Relaxed surfaces of PdBi3 (I4/mmm)

Miller indices refer to the conventional cell with roughly a = 4.7 Å, c = 19.8 Å. A slab's termination, or an adsorbate's site, needn't be the most stable one. Unless it was free, the lattice is the bulk crystal's, which may come from another functional.

A (001) slab (6 Bi and 2 Pd atoms), relaxed in RPBE with the first 2 atoms held:
8
Lattice="4.8301 0 0 0 4.8301 0 0 0 21.4576" pbc="T T F"
Bi 2.415 0 10.729
Bi 0 2.415 10.729
Bi 2.415 0 7.255
Bi 0 2.415 7.255
Pd 2.415 2.415 8.926
Pd 0 0 12.532
Bi 2.415 0 14.203
Bi 0 2.415 14.203

A (001) slab with O added as an adsorbate (12 Bi, 1 O and 4 Pd atoms), relaxed in RPBE with the first 10 atoms held:
17
Lattice="4.8301 4.8301 0 -4.8301 4.8301 0 0 0 21.4576" pbc="T T F"
Bi 0 2.415 6.005
Bi -2.415 4.83 6.005
Bi 2.415 4.83 6.005
Bi 0 7.245 6.005
Pd -2.415 2.415 7.676
Pd 2.415 2.415 7.676
Bi 0 2.415 9.479
Bi -2.415 4.83 9.479
Bi 2.415 4.83 9.479
Bi 0 7.245 9.479
Pd -4.8 4.859 11.248
Pd -0.03 4.859 11.248
Bi -2.415 5.561 12.779
Bi 2.415 4.643 12.905
Bi -0.461 2.55 12.952
Bi 0.461 7.38 12.952
O -2.415 3.557 13.729

A (001) slab with O added as an adsorbate (12 Bi, 1 O and 4 Pd atoms), relaxed in RPBE with the first 10 atoms held:
17
Lattice="4.8301 4.8301 0 -4.8301 4.8301 0 0 0 21.4576" pbc="T T F"
Bi 0 2.415 6.005
Bi -2.415 4.83 6.005
Bi 2.415 4.83 6.005
Bi 0 7.245 6.005
Pd -2.415 2.415 7.676
Pd 2.415 2.415 7.676
Bi 0 2.415 9.479
Bi -2.415 4.83 9.479
Bi 2.415 4.83 9.479
Bi 0 7.245 9.479
Pd -0.004 4.826 11.161
Pd 4.826 4.826 11.354
Bi 2.371 5.016 12.931
Bi 0.186 7.201 12.931
Bi 0.192 2.614 12.975
Bi -2.216 5.022 12.975
O -1.513 3.317 14.096

A (001) slab (12 Bi and 4 Pd atoms), relaxed in RPBE with the first 10 atoms held:
16
Lattice="4.8301 4.8301 0 -4.8301 4.8301 0 0 0 21.4576" pbc="T T F"
Bi 0 2.415 6.005
Bi -2.415 4.83 6.005
Bi 2.415 4.83 6.005
Bi 0 7.245 6.005
Pd -2.415 2.415 7.676
Pd 2.415 2.415 7.676
Bi 0 2.415 9.479
Bi -2.415 4.83 9.479
Bi 2.415 4.83 9.479
Bi 0 7.245 9.479
Pd 0.002 4.831 11.284
Pd 4.828 4.831 11.284
Bi -0.601 2.415 12.846
Bi 2.415 4.236 12.848
Bi -2.415 5.434 12.842
Bi 0.601 7.245 12.846

A (001) slab with OH added as an adsorbate (12 Bi, 1 H, 1 O and 4 Pd atoms), relaxed in RPBE with the first 10 atoms held:
18
Lattice="4.8301 4.8301 0 -4.8301 4.8301 0 0 0 21.4576" pbc="T T F"
Bi 0 2.415 6.005
Bi -2.415 4.83 6.005
Bi 2.415 4.83 6.005
Bi 0 7.245 6.005
Pd -2.415 2.415 7.676
Pd 2.415 2.415 7.676
Bi 0 2.415 9.479
Bi -2.415 4.83 9.479
Bi 2.415 4.83 9.479
Bi 0 7.245 9.479
Pd 0.017 4.813 11.063
Pd -4.783 4.783 11.355
Bi -2.188 4.719 12.92
Bi 0.111 7.018 12.92
Bi 0.057 2.311 13.016
Bi 2.519 4.773 13.016
O -0.804 0.804 14.79
H -1.307 1.307 15.455

A (001) slab with OH added as an adsorbate (12 Bi, 1 H, 1 O and 4 Pd atoms), relaxed in RPBE with the first 10 atoms held:
18
Lattice="4.8301 4.8301 0 -4.8301 4.8301 0 0 0 21.4576" pbc="T T F"
Bi 0 2.415 6.005
Bi -2.415 4.83 6.005
Bi 2.415 4.83 6.005
Bi 0 7.245 6.005
Pd -2.415 2.415 7.676
Pd 2.415 2.415 7.676
Bi 0 2.415 9.479
Bi -2.415 4.83 9.479
Bi 2.415 4.83 9.479
Bi 0 7.245 9.479
Pd 0 0.025 11.043
Pd 0 4.614 11.423
Bi -2.615 4.642 12.872
Bi 2.615 4.642 12.872
Bi 0 2.128 13.036
Bi 0 6.686 13.328
O 0 5.522 15.187
H 0 6.14 15.94

A (001) slab with OH added as an adsorbate (12 Bi, 1 H, 1 O and 4 Pd atoms), relaxed in RPBE with the first 10 atoms held:
18
Lattice="4.8301 4.8301 0 -4.8301 4.8301 0 0 0 21.4576" pbc="T T F"
Bi 0 2.415 6.005
Bi -2.415 4.83 6.005
Bi 2.415 4.83 6.005
Bi 0 7.245 6.005
Pd -2.415 2.415 7.676
Pd 2.415 2.415 7.676
Bi 0 2.415 9.479
Bi -2.415 4.83 9.479
Bi 2.415 4.83 9.479
Bi 0 7.245 9.479
Pd 0.021 4.83 11.041
Pd 4.605 4.83 11.435
Bi -0.206 2.602 12.87
Bi -0.206 7.059 12.87
Bi 2.114 4.83 13.031
Bi -2.942 4.83 13.354
O -3.636 4.83 15.4
H -4.607 4.83 15.459

A (001) slab (12 Bi and 4 Pd atoms), relaxed in RPBE with the first 10 atoms held:
16
Lattice="4.8301 4.8301 0 -4.8301 4.8301 0 0 0 21.4576" pbc="T T F"
Bi 0 2.415 6.005
Bi -2.415 4.83 6.005
Bi 2.415 4.83 6.005
Bi 0 7.245 6.005
Pd -2.415 2.415 7.676
Pd 2.415 2.415 7.676
Bi 0 2.415 9.479
Bi -2.415 4.83 9.479
Bi 2.415 4.83 9.479
Bi 0 7.245 9.479
Pd 0 4.831 11.191
Pd 0 0 11.326
Bi 0 2.47 12.928
Bi -2.359 4.875 12.933
Bi 2.359 4.875 12.933
Bi 0 7.19 12.937

A (001) slab with OH added as an adsorbate (12 Bi, 1 H, 1 O and 4 Pd atoms), relaxed in RPBE with the first 10 atoms held:
18
Lattice="4.8301 4.8301 0 -4.8301 4.8301 0 0 0 21.4576" pbc="T T F"
Bi 0 2.415 6.005
Bi -2.415 4.83 6.005
Bi 2.415 4.83 6.005
Bi 0 7.245 6.005
Pd -2.415 2.415 7.676
Pd 2.415 2.415 7.676
Bi 0 2.415 9.479
Bi -2.415 4.83 9.479
Bi 2.415 4.83 9.479
Bi 0 7.245 9.479
Pd 0.033 4.869 11.296
Pd 4.778 4.88 11.34
Bi -2.437 5.856 12.727
Bi -0.779 2.497 12.807
Bi 0.742 7.297 12.808
Bi 2.391 4.34 12.946
O -2.522 4.901 14.701
H -1.941 5.382 15.317

A (001) slab (12 Bi and 4 Pd atoms), relaxed in RPBE with the first 10 atoms held:
16
Lattice="4.8301 4.8301 0 -4.8301 4.8301 0 0 0 21.4576" pbc="T T F"
Bi 0 2.415 6.005
Bi -2.415 4.83 6.005
Bi 2.415 4.83 6.005
Bi 0 7.245 6.005
Pd -2.415 2.415 7.676
Pd 2.415 2.415 7.676
Bi 0 2.415 9.479
Bi -2.415 4.83 9.479
Bi 2.415 4.83 9.479
Bi 0 7.245 9.479
Pd -4.818 4.834 11.299
Pd 0.014 4.828 11.295
Bi -0.725 2.418 12.811
Bi 2.437 4.088 12.798
Bi -2.392 5.57 12.8
Bi 0.758 7.245 12.802
